Relaxed point defects in LaTaO4 (P21/c)

Each is one defect in a periodic cell, named by the atoms that it adds and removes. Nearby atoms may have rearranged, and its site needn't be the most stable one. Unless it was free, the lattice is the bulk crystal's, which may come from another functional.

V in place of one Ta atom (La20O80Ta19V, charge -1, atomic moments summing to 0.9 μB), loosely relaxed in r2SCAN:
120
Lattice="6.1112 -5.5755 7.6777 -9.2287 0 7.652 -7.6699 -11.151 -0.0128" pbc="T T T"
O -2.638 -3.711 0.387
La -1.347 -1.523 0.754
O -6.617 -11.194 1.021
O -7.028 -8.276 1.251
V -5.436 -7.003 1.463
O -3.79 -6.043 1.65
O -4.682 -8.769 2.158
O -4.701 -3.253 2.216
Ta -3.057 -4.313 2.294
O -9.079 -11.043 2.512
O -1.424 -5.49 2.53
O -1.837 -2.858 2.775
La -7.091 -9.813 3.038
La 0.54 -4.301 3.083
O -5.822 -12.055 3.42
O -5.829 -6.493 3.435
O -11.071 -10.234 4.205
O -3.425 -10.211 4.224
O -3.401 -4.641 4.235
La -9.788 -6.833 4.563
La -2.135 -6.838 4.57
La -2.099 -1.277 4.557
O -7.399 -8.299 4.867
O 0.278 -8.309 4.882
O -7.395 -2.731 4.858
O 0.269 -2.723 4.875
O -7.802 -11.231 5.109
O -7.816 -5.652 5.114
O -0.149 -5.665 5.127
Ta -6.205 -12.441 5.335
Ta -6.189 -6.857 5.278
Ta 1.467 -6.865 5.337
Ta -6.21 -1.294 5.337
O -4.536 -13.461 5.431
O -4.533 -2.308 5.436
O -4.526 -7.885 5.457
O -13.132 -10.679 6.032
O -5.477 -5.09 6.043
Ta -3.798 -15.236 6.145
O -5.465 -10.677 6.057
Ta -11.461 -9.664 6.122
Ta -3.794 -9.661 6.15
O 2.189 -5.094 6.053
Ta -3.803 -4.081 6.144
O -9.864 -8.448 6.348
O -2.191 -14.039 6.35
O -2.184 -8.453 6.366
O -2.194 -2.873 6.371
O -10.268 -11.097 6.59
O -2.593 -11.088 6.624
O -10.293 -5.521 6.603
O -2.616 -5.516 6.621
La -7.878 -9.615 6.899
La -0.196 -9.633 6.908
La -7.883 -4.053 6.904
La -0.215 -4.042 6.918
O -6.607 -13.004 7.256
O -6.608 -7.435 7.256
O 1.068 -7.437 7.266
O -6.602 -1.866 7.254
O -11.837 -9.286 8.033
O -4.178 -14.85 8.058
O -4.174 -9.27 8.061
O -4.183 -3.692 8.061
La -2.839 -12.687 8.414
La -10.565 -12.646 8.403
La -10.597 -7.095 8.395
La -2.893 -7.09 8.411
O -0.442 -11.269 8.718
O -8.177 -11.194 8.692
O -8.181 -5.613 8.696
O -0.514 -5.63 8.707
O -8.59 -13.838 8.949
O -8.598 -8.26 8.946
O -8.59 -2.687 8.945
O -0.914 -8.283 8.954
Ta -6.986 -7.055 9.143
Ta -14.661 -12.622 9.156
Ta -6.984 -12.62 9.185
Ta 0.686 -7.057 9.178
O -12.999 -11.594 9.251
O -5.311 -11.606 9.279
O -5.317 -6.03 9.269
O 2.355 -6.041 9.28
O -6.251 -14.406 9.871
O -6.249 -8.822 9.872
O -6.253 -3.244 9.879
Ta -4.575 -15.418 9.974
Ta -12.301 -9.804 9.953
Ta -4.576 -9.833 9.976
Ta -4.586 -4.262 9.975
O -10.663 -11.047 10.187
O -2.959 -11.04 10.187
O -2.976 -5.471 10.201
O -11.061 -13.982 10.439
O -11.07 -8.407 10.436
O -3.389 -13.982 10.454
O -3.394 -8.394 10.451
La -8.672 -15.446 10.744
La -8.684 -9.891 10.735
La -0.966 -9.9 10.76
O -7.386 -12.066 11.085
O -7.391 -6.488 11.083
O 0.282 -6.49 11.096
O -4.949 -10.219 11.889
O -4.964 -4.648 11.889
La -11.35 -12.404 12.217
La -3.671 -6.824 12.249
O -8.95 -13.881 12.525
O -9.374 -11.239 12.778
O -1.692 -5.655 12.807
Ta -7.769 -12.456 13.044
O -6.086 -13.466 13.09
O -6.089 -7.879 13.099
O -7.04 -10.643 13.677
Ta -5.362 -9.654 13.806
O -3.753 -8.45 14.035
O -4.195 -5.533 14.285
La -9.39 -15.134 14.615
O -8.145 -12.976 14.908

Zr in place of one Ta atom (La8O32Ta7Zr, charge +1), loosely relaxed in r2SCAN:
48
Lattice="7.6699 -5.5755 0.0128 -7.6699 -5.5755 -0.0128 1.5587 -5.5755 -7.6648" pbc="T T T"
O -1.028 -9.34 -7.291
O 6.639 -9.201 -7.274
La -0.13 -12.561 -7.052
La 0.229 -7.067 -6.929
O 2.731 -11.434 -6.579
O 2.465 -5.742 -6.636
O 5.623 -11.352 -6.37
O 2.154 -12.773 -6.282
O 2.141 -8.383 -6.254
Ta 3.691 -7.119 -6.078
Zr 4.302 -12.799 -5.973
O -2.238 -11.7 -6.015
O -3.537 -9.287 -5.792
Ta -1.616 -9.888 -5.384
O 4.542 -8.859 -5.409
Ta 6.263 -9.829 -5.338
O 0.108 -10.771 -5.179
O -1.372 -7.974 -5.087
O 0.142 -5.519 -5.055
O 7.511 -8.381 -4.957
La 2.361 -10.044 -4.491
La 2.1 -4.398 -4.515
O 3.379 -6.501 -4.233
O -4.004 -6.554 -4.104
O -1.859 -10.15 -3.459
O -1.811 -4.638 -3.451
La -0.528 -12.415 -3.132
La -0.535 -6.901 -3.022
O 1.835 -8.363 -2.857
O -5.744 -8.383 -2.761
O 1.493 -11.306 -2.552
O 1.466 -5.701 -2.508
O 4.747 -7.904 -2.28
Ta -4.581 -6.945 -2.247
Ta 3.029 -6.945 -2.244
O -2.862 -7.851 -2.039
O 3.809 -5.151 -1.621
O -3.861 -5.133 -1.59
Ta -2.211 -9.699 -1.477
Ta -2.203 -4.06 -1.543
O -0.592 -2.859 -1.313
O -0.548 -8.517 -1.215
O 6.641 -5.57 -1.071
O -0.962 -5.489 -1.081
La 1.42 -9.696 -0.735
La 1.331 -4.108 -0.732
O 2.692 -7.577 -0.445
O -5.068 -7.478 -0.356

Zr in place of one Ta atom (La8O32Ta7Zr, charge +3), loosely relaxed in r2SCAN:
48
Lattice="7.6699 -5.5755 0.0128 -7.6699 -5.5755 -0.0128 1.5587 -5.5755 -7.6648" pbc="T T T"
O -1.132 -9.233 -7.37
O 6.595 -9.157 -7.32
La -0.097 -12.552 -7.07
La 0.317 -7.062 -6.967
O 2.491 -5.761 -6.672
O 5.537 -11.267 -6.416
O 2.428 -12.179 -6.348
O 2.195 -8.398 -6.293
Zr 4.513 -12.915 -6.226
O -2.199 -11.694 -6.053
Ta 3.731 -7.099 -6.048
O -3.541 -9.298 -5.85
Ta -1.605 -9.898 -5.382
O 4.561 -8.805 -5.367
O 0.146 -10.684 -5.29
Ta 6.271 -9.805 -5.345
O -1.353 -7.953 -5.156
O 0.125 -5.5 -5.119
O -0.114 -13.95 -5.018
O 2.23 -12.594 -4.953
La 2.366 -9.948 -4.482
La 2.074 -4.339 -4.55
O 3.538 -12.231 -4.295
O 3.403 -6.448 -4.257
O -1.814 -10.141 -3.492
O -1.827 -4.673 -3.486
La -0.501 -12.419 -3.148
La -0.527 -6.882 -3.056
O 1.81 -8.331 -2.923
O -5.742 -8.391 -2.734
O 1.529 -11.326 -2.572
O 1.465 -5.675 -2.568
O 4.72 -7.911 -2.311
Ta 3.046 -6.898 -2.336
O -2.875 -7.837 -2.192
Ta -4.602 -6.985 -2.09
O -3.827 -5.186 -1.656
O 3.828 -5.16 -1.656
Ta -2.204 -4.036 -1.554
Ta -2.218 -9.672 -1.484
O -0.582 -2.849 -1.348
O -0.569 -8.455 -1.183
O 6.672 -5.515 -1.101
O -0.927 -5.443 -1.049
La 1.366 -9.729 -0.808
La 1.32 -4.137 -0.781
O 2.57 -7.504 -0.524
O -5.024 -7.525 -0.338

Zr in place of one Ta atom (La8O32Ta7Zr, atomic moments summing to 0.9 μB), loosely relaxed in r2SCAN:
48
Lattice="7.6699 -5.5755 0.0128 -7.6699 -5.5755 -0.0128 1.5587 -5.5755 -7.6648" pbc="T T T"
O -1.086 -9.271 -7.26
O 6.603 -9.259 -7.26
La 0.238 -12.649 -6.93
La 0.24 -7.098 -6.922
O -5.062 -11.217 -6.641
O 2.54 -11.191 -6.619
O 2.163 -13.896 -6.412
O 2.209 -8.276 -6.362
Ta 3.804 -7.063 -6.157
Zr 3.832 -12.656 -6.109
O -2.177 -11.645 -6.067
O 5.626 -11.607 -6.086
Ta -1.475 -9.859 -5.359
Ta 6.212 -9.811 -5.356
O -3.189 -8.973 -5.373
O 4.535 -8.842 -5.431
O 0.134 -11.073 -5.11
O 0.15 -5.479 -5.1
O -0.299 -8.41 -4.886
O 7.423 -8.412 -4.87
La 2.115 -9.89 -4.58
La 2.161 -4.293 -4.576
O 3.414 -6.495 -4.251
O 3.446 -11.976 -4.154
O -1.808 -10.244 -3.415
O -1.842 -4.633 -3.436
La -0.555 -12.423 -3.079
La -0.565 -6.847 -3.088
O -5.84 -8.295 -2.806
O 1.803 -8.286 -2.815
O 1.419 -5.661 -2.551
O 1.415 -11.245 -2.523
Ta -4.645 -6.873 -2.313
Ta 3.028 -6.873 -2.334
O -2.975 -7.895 -2.23
O 4.7 -7.895 -2.244
O -3.92 -5.101 -1.576
O 3.756 -5.103 -1.63
Ta -2.238 -9.667 -1.528
Ta -2.254 -4.091 -1.536
O -0.642 -8.452 -1.313
O -0.651 -2.875 -1.278
O -1.051 -5.507 -1.06
O 6.62 -5.515 -1.014
La 1.325 -9.637 -0.753
La 1.312 -4.074 -0.739
O 2.645 -7.463 -0.472
O -5.04 -7.466 -0.401

Zr in place of one Ta atom (La8O32Ta7Zr, charge +2, atomic moments summing to 0.9 μB), loosely relaxed in r2SCAN:
48
Lattice="7.6699 -5.5755 0.0128 -7.6699 -5.5755 -0.0128 1.5587 -5.5755 -7.6648" pbc="T T T"
O -1.032 -9.345 -7.294
O 6.597 -9.22 -7.296
La -0.323 -12.562 -7.142
La 0.246 -7.068 -6.937
O 2.642 -11.524 -6.596
O 2.459 -5.754 -6.623
O 2.098 -12.733 -6.363
O 5.614 -11.342 -6.376
O 2.152 -8.406 -6.261
Ta 3.683 -7.13 -6.05
Zr 4.398 -12.834 -5.923
O -2.257 -11.689 -5.947
O -3.518 -9.291 -5.796
Ta -1.58 -9.896 -5.382
O 4.56 -8.855 -5.403
Ta 6.289 -9.83 -5.342
O 0.138 -10.772 -5.206
O -1.368 -7.957 -5.093
O 0.148 -5.523 -5.057
O -0.12 -13.949 -5.026
La 2.102 -4.416 -4.507
La 2.386 -9.971 -4.43
O 3.59 -12.153 -4.153
O 3.346 -6.545 -4.217
O -1.803 -10.129 -3.453
O -1.791 -4.618 -3.451
La -0.52 -12.417 -3.154
La -0.504 -6.906 -3
O -5.741 -8.392 -2.752
O 1.807 -8.36 -2.827
O 1.499 -11.305 -2.56
O 1.467 -5.694 -2.493
O 4.727 -7.905 -2.253
Ta -4.578 -6.946 -2.257
Ta 3.027 -6.934 -2.201
O -2.852 -7.845 -2.05
O 3.827 -5.159 -1.636
O -3.836 -5.148 -1.616
Ta -2.185 -4.057 -1.553
Ta -2.193 -9.71 -1.48
O -0.585 -2.849 -1.319
O -0.543 -8.5 -1.146
O 6.665 -5.568 -1.077
O -0.949 -5.488 -1.07
La 1.347 -4.062 -0.761
La 1.418 -9.735 -0.726
O 2.631 -7.529 -0.399
O -5.034 -7.444 -0.351

Zr in place of one Ta atom (La20O80Ta19Zr, charge -1), loosely relaxed in r2SCAN:
120
Lattice="6.1112 -5.5755 7.6777 -9.2287 0 7.652 -7.6699 -11.151 -0.0128" pbc="T T T"
O -2.617 -3.68 0.391
La -1.325 -1.52 0.75
O -6.615 -11.226 1.018
O -7.078 -8.339 1.248
Zr -5.4 -7.071 1.518
O -3.635 -6.011 1.571
O -4.683 -3.258 2.214
O -4.734 -8.967 2.273
Ta -3.012 -4.278 2.308
O -9.088 -11.054 2.52
O -1.373 -5.466 2.568
O -1.806 -2.834 2.78
La -7.095 -9.878 3.058
La 0.582 -4.302 3.098
O -5.821 -12.083 3.417
O -5.789 -6.413 3.498
O -11.077 -10.24 4.213
O -3.371 -10.25 4.243
O -3.392 -4.646 4.233
La -9.792 -6.843 4.575
La -2.112 -6.842 4.579
La -2.114 -1.275 4.569
O -7.388 -8.305 4.862
O 0.272 -8.317 4.874
O -7.395 -2.739 4.862
O 0.268 -2.734 4.881
O -7.809 -11.248 5.113
O -7.816 -5.671 5.141
O -0.137 -5.677 5.141
Ta -6.204 -12.455 5.335
Ta -6.198 -6.87 5.339
Ta -6.205 -1.309 5.33
O -4.54 -13.481 5.424
Ta 1.464 -6.891 5.351
O -4.529 -2.321 5.434
O -4.528 -7.901 5.455
O -13.145 -10.685 6.032
O -5.47 -10.685 6.039
Ta -3.803 -15.245 6.147
Ta -11.478 -9.665 6.131
Ta -3.793 -9.678 6.142
O -5.472 -5.103 6.083
O 2.197 -5.112 6.055
Ta -3.8 -4.094 6.146
O -2.203 -14.038 6.345
O -9.87 -8.457 6.368
O -2.192 -8.463 6.373
O -2.194 -2.881 6.371
O -10.282 -11.095 6.6
O -2.605 -11.111 6.613
O -10.286 -5.522 6.619
O -2.607 -5.527 6.62
La -0.226 -9.664 6.936
La -7.887 -9.63 6.9
La -7.888 -4.059 6.908
La -0.211 -4.053 6.918
O -6.597 -13.021 7.25
O -6.593 -1.876 7.249
O -6.6 -7.46 7.272
O 1.072 -7.458 7.267
O -11.868 -9.277 8.047
O -4.177 -14.864 8.058
O -4.173 -9.3 8.064
O -4.172 -3.706 8.063
La -10.563 -12.668 8.394
La -2.853 -12.667 8.418
La -10.565 -7.082 8.423
La -2.903 -7.107 8.406
O -8.177 -11.205 8.681
O -0.574 -11.174 8.708
O -8.17 -5.632 8.7
O -0.495 -5.63 8.702
O -8.588 -13.848 8.938
O -8.577 -2.707 8.94
O -8.587 -8.276 8.959
O -0.917 -8.261 8.964
Ta -6.983 -12.633 9.169
Ta -6.983 -7.067 9.172
Ta 0.695 -7.066 9.178
Ta -6.976 -1.491 9.162
O -12.962 -11.649 9.251
O -5.314 -11.618 9.259
O -5.309 -6.052 9.273
O 2.361 -6.046 9.277
O -6.256 -14.415 9.866
O -6.255 -8.84 9.887
O -6.249 -3.267 9.873
Ta -4.58 -15.421 9.979
Ta -12.262 -9.858 9.962
Ta -4.584 -9.855 9.981
Ta -4.577 -4.278 9.976
O -10.638 -11.068 10.188
O -2.993 -11.068 10.229
O -2.972 -5.491 10.196
O -11.056 -13.999 10.432
O -11.086 -8.413 10.441
O -3.393 -8.418 10.446
O -3.403 -13.987 10.46
La -8.662 -15.464 10.726
La -8.663 -9.9 10.741
La -1.001 -9.898 10.738
O -7.379 -12.072 11.065
O -7.378 -6.498 11.093
O 0.296 -6.5 11.097
O -4.965 -10.231 11.897
O -4.962 -4.662 11.887
La -11.335 -12.424 12.219
La -3.678 -6.85 12.239
O -8.965 -13.892 12.482
O -9.359 -11.25 12.771
O -1.695 -5.676 12.783
Ta -7.769 -12.476 13.005
O -6.074 -13.479 13.058
O -6.088 -7.897 13.099
O -7.027 -10.689 13.704
Ta -5.365 -9.667 13.816
O -3.751 -8.457 14.028
O -4.17 -5.53 14.276
La -9.455 -15.198 14.565
O -8.148 -13.069 14.835

Sc in place of one Ta atom (La8O32ScTa7, charge +2), loosely relaxed in r2SCAN:
48
Lattice="7.6699 -5.5755 0.0128 -7.6699 -5.5755 -0.0128 1.5587 -5.5755 -7.6648" pbc="T T T"
O -1.119 -9.255 -7.35
O 6.559 -9.224 -7.33
La -0.161 -12.57 -7.072
La 0.279 -7.039 -6.947
O 2.528 -5.722 -6.666
O 2.357 -12.041 -6.362
O 2.188 -8.387 -6.36
Sc 4.321 -12.83 -6.259
O 5.663 -11.454 -6.289
O -2.239 -11.693 -6.101
Ta 3.742 -7.1 -6.051
O -3.436 -9.182 -5.722
Ta -1.578 -9.834 -5.383
Ta 6.261 -9.846 -5.369
O 4.548 -8.847 -5.412
O 0.073 -10.896 -5.233
O 0.183 -5.469 -5.098
O -0.139 -13.96 -5.044
O 2.265 -12.565 -4.984
O -0.75 -8.18 -4.996
La 2.176 -9.915 -4.553
La 2.125 -4.346 -4.555
O 3.524 -12.079 -4.296
O 3.384 -6.496 -4.256
O -1.887 -10.201 -3.488
O -1.807 -4.647 -3.47
La -0.535 -12.418 -3.196
La -0.502 -6.847 -3.049
O 1.791 -8.331 -2.914
O -5.747 -8.363 -2.774
O 1.504 -11.302 -2.581
O 1.477 -5.648 -2.571
O 4.711 -7.898 -2.279
Ta 3.028 -6.913 -2.294
O -2.893 -7.845 -2.224
Ta -4.604 -6.951 -2.13
O -3.825 -5.18 -1.642
O 3.806 -5.169 -1.627
Ta -2.193 -4.034 -1.55
Ta -2.215 -9.69 -1.524
O -0.59 -2.836 -1.364
O -0.6 -8.46 -1.192
O -0.986 -11.086 -1.136
O -0.925 -5.428 -1.022
La 1.348 -9.724 -0.821
La 1.311 -4.088 -0.791
O 2.506 -7.53 -0.542
O -5.03 -7.51 -0.379

Sc in place of one Ta atom (La8O32ScTa7, charge -1, atomic moments summing to 0.9 μB), loosely relaxed in r2SCAN:
48
Lattice="7.6699 -5.5755 0.0128 -7.6699 -5.5755 -0.0128 1.5587 -5.5755 -7.6648" pbc="T T T"
O -1.076 -9.282 -7.265
O 6.612 -9.264 -7.259
La 0.273 -12.65 -6.913
La 0.23 -7.105 -6.917
O -5.077 -11.229 -6.653
O 2.525 -11.197 -6.619
O 2.15 -13.91 -6.419
O 2.195 -8.289 -6.34
Sc 3.824 -12.673 -6.109
O -2.184 -11.656 -6.066
O 5.621 -11.603 -6.062
Ta 3.79 -7.067 -6.143
Ta -1.501 -9.856 -5.374
Ta 6.205 -9.822 -5.371
O -3.202 -9.017 -5.391
O 4.53 -8.849 -5.431
O 0.128 -11.073 -5.099
O 0.152 -5.48 -5.103
O -0.345 -8.394 -4.887
O 7.414 -8.41 -4.86
La 2.14 -9.947 -4.582
La 2.171 -4.28 -4.587
O 3.406 -6.487 -4.254
O 3.43 -12.004 -4.133
O -1.808 -10.252 -3.411
O -1.842 -4.64 -3.435
La -0.569 -12.427 -3.08
La -0.589 -6.843 -3.099
O -5.837 -8.323 -2.793
O 1.833 -8.322 -2.831
O 1.4 -11.262 -2.494
O 1.408 -5.687 -2.539
O 4.714 -7.892 -2.251
Ta -4.659 -6.882 -2.32
Ta 3.009 -6.89 -2.305
O -2.973 -7.896 -2.206
O -3.925 -5.099 -1.576
O 3.754 -5.095 -1.64
Ta -2.237 -9.67 -1.538
Ta -2.257 -4.09 -1.542
O -0.63 -8.466 -1.325
O -0.643 -2.891 -1.28
O -1.064 -5.52 -1.064
O 6.598 -5.534 -1.009
La 1.353 -9.612 -0.727
La 1.315 -4.099 -0.716
O 2.646 -7.46 -0.481
O -5.052 -7.486 -0.387

Sc in place of one Ta atom (La8O32ScTa7, charge +1, atomic moments summing to 0.9 μB), loosely relaxed in r2SCAN:
48
Lattice="7.6699 -5.5755 0.0128 -7.6699 -5.5755 -0.0128 1.5587 -5.5755 -7.6648" pbc="T T T"
O 3.179 -11.727 -7.45
O 6.544 -9.335 -7.262
O -1.103 -9.248 -7.211
La 0.112 -12.78 -6.917
La 0.2 -7.083 -6.884
O -5.075 -11.281 -6.635
O 2.161 -13.815 -6.361
O 2.218 -8.352 -6.428
Ta 3.842 -7.109 -6.226
O -2.144 -11.711 -6.005
O 5.56 -11.674 -5.96
Sc 3.943 -12.859 -5.756
Ta -1.406 -9.9 -5.36
Ta 6.145 -9.91 -5.357
O 4.487 -8.862 -5.414
O -3.165 -9.123 -5.311
O 0.266 -11.058 -5.208
O 0.138 -5.489 -5.093
O 7.37 -8.466 -4.862
O -0.244 -8.446 -4.814
La 2.027 -4.249 -4.631
La 2.065 -9.716 -4.444
O 3.407 -6.523 -4.289
O 3.329 -11.817 -4.172
O -1.728 -10.296 -3.396
O -1.877 -4.616 -3.372
La -0.501 -12.427 -3.114
La -0.568 -6.812 -3.061
O -5.865 -8.21 -2.83
O 1.805 -8.224 -2.635
O 1.399 -5.606 -2.586
O 1.387 -11.185 -2.482
Ta 3.053 -6.747 -2.483
Ta -4.615 -6.791 -2.355
O -3.002 -7.883 -2.301
O 4.53 -7.874 -1.991
O 3.725 -5.054 -1.684
Ta -2.225 -9.689 -1.559
O -3.939 -5.102 -1.518
Ta -2.254 -4.099 -1.489
O -0.693 -8.453 -1.286
O -0.699 -2.846 -1.319
O 6.617 -5.515 -0.992
O -1.039 -5.484 -0.949
La 1.319 -3.922 -0.881
La 1.245 -9.669 -0.681
O -5.006 -7.452 -0.426
O 2.457 -7.08 -0.321

Sc in place of one Ta atom (La20O80ScTa19, charge -2), loosely relaxed in r2SCAN:
120
Lattice="6.1112 -5.5755 7.6777 -9.2287 0 7.652 -7.6699 -11.151 -0.0128" pbc="T T T"
O -2.625 -3.664 0.382
La -1.326 -1.52 0.749
O -6.617 -11.229 1.002
O -7.085 -8.358 1.225
Sc -5.413 -7.067 1.509
O -3.641 -5.989 1.571
O -4.684 -3.241 2.216
O -4.742 -8.985 2.256
Ta -3.035 -4.299 2.287
O -9.084 -11.042 2.507
O -1.372 -5.468 2.567
O -1.801 -2.839 2.769
La -7.079 -9.844 3.033
La 0.567 -4.297 3.087
O -5.825 -12.078 3.407
O -5.79 -6.412 3.505
O -11.074 -10.237 4.2
O -3.374 -10.246 4.238
O -3.395 -4.64 4.231
La -2.109 -1.28 4.55
La -9.802 -6.832 4.573
La -2.126 -6.843 4.572
O -7.393 -2.734 4.845
O -7.389 -8.302 4.859
O 0.269 -8.314 4.867
O 0.263 -2.728 4.874
O -7.811 -11.242 5.106
O -7.824 -5.669 5.143
O -0.148 -5.674 5.141
Ta -6.208 -12.445 5.332
Ta -6.194 -6.859 5.306
Ta 1.453 -6.888 5.344
Ta -6.212 -1.305 5.322
O -4.547 -13.478 5.409
O -4.531 -2.316 5.427
O -4.526 -7.898 5.466
O -13.141 -10.68 6.025
O -5.472 -10.678 6.035
O 2.19 -5.1 6.044
Ta -3.802 -15.236 6.144
Ta -11.476 -9.66 6.114
Ta -3.787 -9.677 6.129
O -5.477 -5.096 6.085
Ta -3.803 -4.09 6.134
O -2.201 -14.037 6.326
O -2.187 -8.466 6.371
O -9.874 -8.449 6.36
O -2.196 -2.877 6.363
O -10.282 -11.092 6.585
O -2.602 -11.111 6.598
O -10.299 -5.515 6.614
O -2.615 -5.525 6.617
La -7.893 -9.617 6.891
La -7.886 -4.055 6.894
La -0.211 -4.042 6.915
La -0.224 -9.692 6.959
O -6.604 -13.014 7.241
O -6.594 -1.878 7.241
O -6.605 -7.464 7.274
O 1.071 -7.451 7.264
O -11.865 -9.278 8.033
O -4.174 -14.853 8.051
O -4.166 -9.304 8.061
O -4.174 -3.7 8.057
La -10.568 -12.657 8.388
La -2.79 -12.645 8.425
La -10.603 -7.072 8.416
La -2.904 -7.109 8.396
O -8.185 -11.199 8.667
O -0.615 -11.167 8.703
O -8.174 -5.62 8.689
O -0.495 -5.618 8.696
O -8.592 -13.841 8.932
O -8.575 -2.707 8.928
O -8.606 -8.264 8.957
O -0.918 -8.25 8.97
Ta -6.985 -12.62 9.176
O -12.962 -11.653 9.242
O -5.323 -11.603 9.249
Ta -6.996 -7.065 9.155
Ta 0.693 -7.057 9.172
Ta -6.98 -1.485 9.156
O -5.315 -6.048 9.271
O 2.36 -6.035 9.271
O -6.255 -14.41 9.854
Ta -12.291 -9.842 9.943
O -6.265 -8.836 9.88
O -6.252 -3.265 9.868
Ta -4.57 -15.406 9.966
Ta -4.59 -9.846 9.974
Ta -4.582 -4.276 9.967
O -10.641 -11.068 10.183
O -3.007 -11.057 10.244
O -2.974 -5.488 10.186
O -11.058 -13.997 10.425
O -11.103 -8.407 10.432
O -3.411 -8.4 10.438
O -3.403 -13.972 10.46
La -8.668 -15.455 10.721
La -8.675 -9.902 10.736
La -0.977 -9.926 10.714
O -7.387 -12.064 11.05
O -7.39 -6.49 11.087
O 0.296 -6.482 11.092
O -4.973 -10.22 11.893
O -4.96 -4.659 11.88
La -11.342 -12.416 12.203
La -3.675 -6.839 12.238
O -8.968 -13.887 12.466
O -9.363 -11.249 12.761
O -1.695 -5.669 12.784
O -6.072 -13.474 13.038
Ta -7.778 -12.478 13.028
O -6.09 -7.884 13.092
O -7.035 -10.672 13.69
Ta -5.375 -9.657 13.808
O -3.752 -8.453 14.019
O -4.188 -5.532 14.271
La -9.432 -15.164 14.581
O -8.152 -13.053 14.815

Sc in place of one Ta atom (La20O80ScTa19), relaxed in r2SCAN:
120
Lattice="6.1112 -5.5755 7.6777 -9.2287 0 7.652 -7.6699 -11.151 -0.0128" pbc="T T T"
O -2.63 -3.706 0.38
La -1.328 -1.525 0.766
O -6.613 -11.228 1.028
O -7.078 -8.36 1.304
Sc -5.285 -7.21 1.75
O -3.597 -6.074 1.684
O -4.704 -3.275 2.202
O -4.721 -9.06 2.316
Ta -3.028 -4.301 2.296
O -9.114 -11.053 2.54
O -1.344 -5.44 2.561
O -1.829 -2.829 2.775
La -7.109 -9.876 3.062
La 0.591 -4.283 3.1
O -5.808 -12.079 3.421
O -5.902 -6.295 3.446
O -11.114 -10.201 4.233
O -3.39 -4.625 4.236
O -3.327 -10.266 4.26
La -2.116 -6.81 4.543
La -9.734 -6.811 4.56
La -2.118 -1.28 4.57
O -7.417 -8.249 4.841
O 0.292 -8.284 4.852
O -7.427 -2.705 4.907
O 0.271 -2.722 4.894
O -7.812 -11.249 5.128
O -0.129 -5.663 5.13
O -7.833 -5.614 5.145
Ta -6.192 -12.442 5.317
Ta 1.496 -6.852 5.325
Ta -6.197 -6.832 5.305
O -4.526 -13.47 5.434
O -4.561 -7.89 5.36
O -4.534 -2.305 5.437
Ta -6.199 -1.273 5.361
O -5.477 -10.664 6.031
O 2.19 -5.088 6.049
Ta -3.801 -15.245 6.142
O -13.153 -10.679 6.059
Ta -3.791 -9.664 6.132
O -5.477 -5.076 6.066
Ta -3.795 -4.083 6.142
Ta -11.475 -9.661 6.157
O -9.894 -8.438 6.329
O -2.219 -8.42 6.333
O -2.199 -14.039 6.361
O -2.191 -2.875 6.374
O -10.289 -11.087 6.623
O -10.294 -5.524 6.604
O -2.603 -5.515 6.607
O -2.622 -11.078 6.665
La -0.198 -9.546 6.823
La -7.883 -9.596 6.873
La -0.22 -4.07 6.915
La -7.876 -4.044 6.944
O -6.555 -13.035 7.246
O -6.589 -7.419 7.24
O 1.09 -7.418 7.255
O -6.582 -1.869 7.261
O -0.092 -11.701 7.88
O -4.184 -9.233 8.044
O -4.188 -14.875 8.065
O -11.874 -9.266 8.07
O -4.161 -3.705 8.07
La -10.558 -12.684 8.398
La -2.858 -12.745 8.404
La -10.578 -7.057 8.418
La -2.877 -7.081 8.402
O -8.125 -11.187 8.662
O -0.523 -5.653 8.716
O -8.155 -5.621 8.703
O -8.562 -13.831 8.943
O -8.569 -8.253 8.913
O -0.899 -8.33 8.906
O -8.569 -2.695 8.95
Ta -6.943 -12.628 9.106
Ta -6.953 -7.05 9.143
Ta -14.631 -12.634 9.158
Ta 0.697 -7.068 9.172
O -12.934 -11.67 9.259
O -5.267 -11.619 9.29
O -5.284 -6.04 9.259
O 2.336 -6.04 9.299
O -6.258 -14.388 9.888
Ta -4.535 -9.834 9.948
O -6.214 -8.819 9.866
O -6.238 -3.261 9.877
Ta -4.592 -15.412 9.994
Ta -12.22 -9.884 9.971
Ta -4.564 -4.269 9.98
O -2.855 -11.005 10.099
O -10.609 -11.085 10.173
O -2.963 -5.482 10.215
O -11.033 -8.439 10.447
O -3.344 -8.398 10.448
O -11.032 -14.002 10.454
O -3.423 -13.977 10.469
La -8.67 -15.443 10.749
La -8.676 -9.831 10.68
La -0.992 -9.756 10.844
O -7.337 -12.024 11.05
O -7.354 -6.485 11.078
O 0.258 -6.534 11.1
O -4.882 -10.214 11.873
O -4.961 -4.66 11.895
La -11.328 -12.414 12.24
La -3.669 -6.836 12.253
O -8.944 -13.842 12.544
O -9.376 -11.177 12.692
O -1.693 -5.644 12.807
Ta -7.765 -12.355 12.875
O -6.069 -7.873 13.089
O -6.222 -13.448 13.285
O -7.033 -10.619 13.633
Ta -5.341 -9.649 13.805
O -3.75 -8.447 14.049
O -4.165 -5.516 14.293
La -9.475 -15.188 14.625
O -8.429 -12.726 14.929
